Relaxed point defects in Hf5N2 (C2/c)

Each is one defect in a periodic cell, named by the atoms that it adds and removes. Nearby atoms may have rearranged, and its site needn't be the most stable one. Unless it was free, the lattice is the bulk crystal's, which may come from another functional.

One interstitial H atom (HHf30N12), relaxed in r2SCAN with the lattice free:
43
Lattice="-1.5237 5.4894 5.9128 5.5918 -2.7422 5.9235 14.2278 -0.0029 0.0278" pbc="T T T"
Hf 13.835 0.458 1.525
N 1.673 1.342 1.806
Hf 10.785 -0.417 2.172
H 5.956 1.403 2.51
Hf 7.861 0.367 2.8
Hf 4.846 -0.399 3.18
Hf 11.951 2.342 3.198
Hf 1.906 0.394 3.8
Hf 9.025 3.14 3.816
N 11.018 -1.359 4.165
N 3.9 1.377 4.155
Hf 13.079 -0.478 4.48
Hf 5.972 2.276 4.465
N 15.141 -1.367 4.788
N 8.027 1.38 4.778
N 0.909 4.124 4.764
Hf 17.132 -2.35 5.139
Hf 10.02 0.392 5.126
Hf 2.906 3.142 5.108
Hf 7.088 5.086 5.746
Hf 7.09 -0.4 5.754
Hf 14.206 2.341 5.759
Hf 11.173 -2.384 6.123
Hf 4.073 0.388 6.135
Hf 11.191 3.123 6.156
Hf 15.378 -0.42 6.783
Hf 8.257 2.327 6.775
Hf 1.141 5.074 6.756
N 17.366 -1.398 7.135
N 10.249 1.344 7.121
N 3.135 4.083 7.105
Hf 12.319 0.472 7.446
Hf 5.199 3.199 7.428
N 14.381 1.341 7.745
N 7.26 4.088 7.731
Hf 9.243 -0.413 8.074
Hf 16.372 2.333 8.095
Hf 6.329 0.384 8.706
Hf 13.442 3.127 8.712
Hf 10.419 2.343 9.111
Hf 7.497 3.138 9.729
N 16.607 1.381 10.093
Hf 4.44 2.275 10.372

One interstitial C atom (CHf50N20), relaxed in r2SCAN with the lattice free:
71
Lattice="-8.6293 2.7542 5.9091 7.1005 8.2799 -0.0051 -12.6573 -0.0069 -5.8931" pbc="T T T"
N -7.992 4.092 -4.727
Hf -13.033 0.491 -4.448
N -10.978 1.362 -4.122
Hf -8.961 2.325 -3.759
Hf -8.963 7.83 -3.764
Hf -4.803 5.923 -3.181
Hf -11.897 3.162 -3.138
Hf -14.912 2.319 -2.697
Hf -7.817 5.075 -2.716
Hf -0.712 7.853 -2.719
Hf -3.671 3.178 -2.121
Hf -10.741 5.914 -2.112
Hf -3.649 8.683 -2.127
N -8.761 1.365 -1.775
N -15.843 4.13 -1.754
N -1.649 4.124 -1.772
N -8.753 6.883 -1.768
Hf -6.7 2.247 -1.467
Hf -13.782 5.011 -1.468
Hf 0.425 5.035 -1.488
Hf -6.705 7.752 -1.447
N -4.624 1.376 -1.158
N -4.633 6.9 -1.179
N -11.714 9.664 -1.159
N -11.722 4.139 -1.146
Hf -2.589 0.42 -0.818
Hf -9.735 3.146 -0.817
Hf -16.835 5.909 -0.809
Hf -2.638 5.923 -0.823
Hf -9.728 8.668 -0.809
C -0.468 1.336 -0.644
Hf -12.654 2.332 -0.199
Hf -5.564 5.096 -0.215
Hf -12.638 7.855 -0.189
Hf 1.531 7.85 -0.228
Hf -15.67 3.155 0.243
Hf -1.487 3.151 0.235
Hf -8.576 5.902 0.232
Hf -15.683 8.637 0.249
Hf -1.483 8.67 0.231
Hf -4.422 2.326 0.839
Hf -11.506 5.068 0.84
Hf 2.681 5.103 0.82
Hf -4.404 7.848 0.823
Hf -11.482 10.601 0.84
N -2.479 1.352 1.237
N -9.51 4.115 1.185
N -2.414 6.859 1.171
N -9.507 9.637 1.183
Hf -7.445 3.243 1.471
Hf -14.547 5.991 1.499
Hf -0.351 5.991 1.481
Hf -7.445 8.765 1.481
N -5.395 4.117 1.791
N -12.485 6.864 1.801
N 1.702 6.872 1.783
N -5.384 9.624 1.792
Hf -10.501 2.31 2.113
Hf -3.407 5.093 2.139
Hf -10.495 7.859 2.146
Hf -6.324 5.924 2.723
Hf 0.773 8.668 2.739
Hf -13.404 3.161 2.759
Hf -9.325 5.062 3.247
Hf -2.254 7.824 3.176
Hf -5.173 3.162 3.776
Hf -5.171 8.682 3.792
N -3.174 9.638 4.122
Hf -1.144 10.514 4.418
N -6.159 6.889 4.742
Hf -7.136 5.082 5.657

One interstitial F atom (FHf50N20), relaxed in r2SCAN with the lattice free:
71
Lattice="-8.6308 2.7487 5.8962 7.1112 8.2753 0.0031 -12.6814 -0.0084 -5.9114" pbc="T T T"
N -8.007 4.075 -4.707
Hf -13.073 0.475 -4.425
N -11.02 1.36 -4.122
Hf -9.076 2.34 -3.779
Hf -9.006 7.841 -3.776
F -6.863 1.428 -3.583
Hf -11.961 3.16 -3.157
Hf -4.824 5.938 -3.168
Hf -14.961 2.33 -2.752
Hf -7.854 5.106 -2.721
Hf -0.804 7.793 -2.687
Hf -3.679 3.169 -2.122
Hf -10.78 5.914 -2.122
Hf -3.684 8.68 -2.114
N -8.808 1.378 -1.776
N -15.9 4.127 -1.792
N -1.691 4.128 -1.774
N -8.785 6.902 -1.778
Hf -13.835 5.019 -1.46
Hf 0.369 5.014 -1.458
Hf -6.723 7.773 -1.471
Hf -6.746 2.267 -1.402
N -4.692 1.382 -1.183
N -11.769 4.132 -1.165
N -4.663 6.897 -1.162
N -11.756 9.659 -1.172
Hf -2.682 0.397 -0.826
Hf -9.769 3.167 -0.828
Hf -16.882 5.903 -0.83
Hf -2.668 5.918 -0.819
Hf -9.762 8.681 -0.822
Hf -12.716 2.335 -0.208
Hf 1.497 2.357 -0.207
Hf -5.599 5.095 -0.211
Hf -12.675 7.859 -0.227
Hf 1.506 7.85 -0.203
Hf -15.715 3.136 0.176
Hf -1.531 3.151 0.22
Hf -8.626 5.915 0.224
Hf -15.718 8.654 0.215
Hf -1.506 8.674 0.226
Hf -4.452 2.336 0.824
Hf -11.555 5.077 0.839
Hf 2.674 5.091 0.842
Hf -4.436 7.844 0.832
Hf -11.543 10.607 0.821
N -2.459 1.35 1.17
N -9.555 4.105 1.175
N -2.442 6.871 1.178
N -9.538 9.64 1.186
Hf -14.526 6.062 1.436
Hf -7.49 3.239 1.48
Hf -0.381 5.989 1.482
Hf -7.473 8.737 1.477
N -5.424 4.12 1.788
N -12.513 6.891 1.782
N 1.681 6.867 1.791
N -5.411 9.604 1.8
Hf -10.525 2.321 2.131
Hf -3.432 5.088 2.133
Hf -10.524 7.831 2.126
Hf -13.414 3.107 2.724
Hf -6.365 5.909 2.743
Hf 0.754 8.67 2.746
Hf -9.383 5.085 3.172
Hf -2.262 7.851 3.174
Hf -5.208 3.159 3.774
Hf -5.186 8.659 3.787
N -3.195 9.642 4.133
Hf -1.136 10.529 4.431
N -6.193 6.893 4.739

One interstitial Be atom (BeHf50N20), relaxed in r2SCAN with the lattice free:
71
Lattice="-8.6387 2.7691 5.9032 7.1058 8.2812 0.0116 -12.6986 0.0084 -5.9345" pbc="T T T"
N -8.008 4.122 -4.746
Hf -13.065 0.486 -4.434
N -10.983 1.359 -4.12
Hf -8.979 2.351 -3.775
Hf -9.003 7.859 -3.793
Hf -11.926 3.162 -3.155
Hf -4.832 5.928 -3.176
Hf -14.971 2.347 -2.745
Hf -7.839 5.116 -2.75
Hf -0.721 7.879 -2.728
Hf -3.676 3.186 -2.14
Hf -10.775 5.928 -2.143
Hf -3.659 8.692 -2.12
N -8.775 1.384 -1.783
N -15.899 4.154 -1.798
N -1.679 4.184 -1.781
N -8.779 6.91 -1.793
Hf -6.714 2.274 -1.472
Hf -13.833 5.024 -1.499
Hf 0.397 5.035 -1.463
Hf -6.718 7.788 -1.47
N -4.645 1.404 -1.171
N -11.765 4.147 -1.179
N -4.657 6.915 -1.173
N -11.736 9.679 -1.168
Hf -2.657 0.379 -0.821
Hf -9.768 3.162 -0.833
Hf -16.879 5.931 -0.841
Hf -2.664 5.942 -0.827
Hf -9.759 8.683 -0.837
Hf -12.699 2.347 -0.217
Hf -5.579 5.11 -0.208
Hf -12.676 7.855 -0.224
Hf 1.529 7.872 -0.207
Hf 1.629 2.388 -0.125
Hf -15.71 3.172 0.207
Hf -8.615 5.917 0.186
Hf -15.722 8.675 0.205
Hf -1.497 8.685 0.233
Hf -1.512 3.21 0.267
Hf -4.433 2.329 0.835
Hf -11.55 5.103 0.811
Hf 2.702 5.102 0.846
Hf -4.431 7.858 0.826
Hf -11.533 10.615 0.823
N -2.447 1.363 1.201
N -9.546 4.104 1.153
N -2.431 6.877 1.173
N -9.544 9.663 1.169
Hf -7.48 3.252 1.47
Hf -14.591 6.011 1.466
Hf -0.364 5.998 1.48
Hf -7.478 8.765 1.474
N -5.415 4.12 1.788
N -12.537 6.894 1.771
N 1.701 6.866 1.79
N -5.413 9.639 1.786
Hf -10.54 2.337 2.124
Hf -3.426 5.096 2.134
Hf -10.55 7.903 2.109
Hf -13.445 3.171 2.744
Hf -6.344 5.927 2.738
Hf 0.781 8.654 2.747
Hf -9.416 5.237 3.049
Hf -2.267 7.817 3.169
Hf -5.185 3.167 3.776
Hf -5.194 8.692 3.783
N -3.204 9.618 4.119
Hf -1.111 10.35 4.38
N -6.192 6.934 4.731
Be -8.995 4.137 5.09

One interstitial Co atom (CoHf50N20), relaxed in r2SCAN with the lattice free:
71
Lattice="-8.5962 2.7622 5.8599 7.1139 8.2886 0.0612 -12.7405 -0.0034 -6.0378" pbc="T T T"
N -8.063 4.087 -4.834
Hf -13.137 0.489 -4.525
N -11.077 1.36 -4.21
Hf -9.075 2.327 -3.871
Hf -9.069 7.84 -3.909
Hf -12.013 3.124 -3.194
Hf -4.831 5.877 -3.245
Hf -15.158 2.52 -3.084
Hf -7.905 5.05 -2.861
Hf -0.755 7.903 -2.816
Hf -3.673 3.166 -2.182
Hf -10.789 5.933 -2.23
Hf -3.731 8.697 -2.148
N -15.946 4.219 -1.957
N -8.826 1.377 -1.879
N -8.806 6.88 -1.898
N -1.681 4.178 -1.836
Co -13.835 1.491 -1.603
Hf -6.744 2.29 -1.552
Hf -13.858 5.1 -1.6
Hf -6.732 7.516 -1.563
Hf 0.381 5.076 -1.506
N -11.766 4.216 -1.25
N -11.764 9.685 -1.27
N -4.672 1.392 -1.213
N -4.657 6.88 -1.206
Hf -16.929 5.934 -0.964
Hf -9.736 8.712 -0.959
Hf -2.673 0.398 -0.859
Hf -9.744 3.178 -0.913
Hf -2.665 5.939 -0.874
Hf -12.685 7.895 -0.305
Hf 1.476 2.379 -0.167
Hf -5.561 5.071 -0.239
Hf 1.502 7.882 -0.174
Hf -12.555 2.537 -0.106
Hf -15.696 3.134 -0.008
Hf -1.514 3.165 0.119
Hf -8.622 5.897 0.144
Hf -15.726 8.658 0.082
Hf -1.509 8.677 0.156
Hf -11.543 10.642 0.729
Hf -4.476 2.334 0.753
Hf 2.675 5.097 0.849
Hf -11.487 5.169 0.751
Hf -4.405 7.868 0.8
N -9.519 9.664 1.046
N -2.46 1.355 1.114
N -9.523 4.106 1.1
N -2.43 6.895 1.141
Hf -14.576 5.946 1.335
Hf -7.484 3.214 1.42
Hf -7.448 8.792 1.376
Hf -0.38 5.974 1.481
N -5.435 4.124 1.744
N -12.504 6.88 1.681
N 1.691 6.865 1.798
N -5.382 9.639 1.786
Hf -10.487 7.887 2.023
Hf -10.487 2.352 2.095
Hf -3.463 5.179 2.089
Hf -13.445 3.148 2.718
Hf -6.364 5.941 2.685
Hf 0.784 8.678 2.79
Hf -9.352 5.132 3.079
Hf -2.227 7.902 3.139
Hf -5.231 3.207 3.749
Hf -5.16 8.684 3.765
N -3.159 9.67 4.138
Hf -1.103 10.579 4.466
N -6.175 6.92 4.699
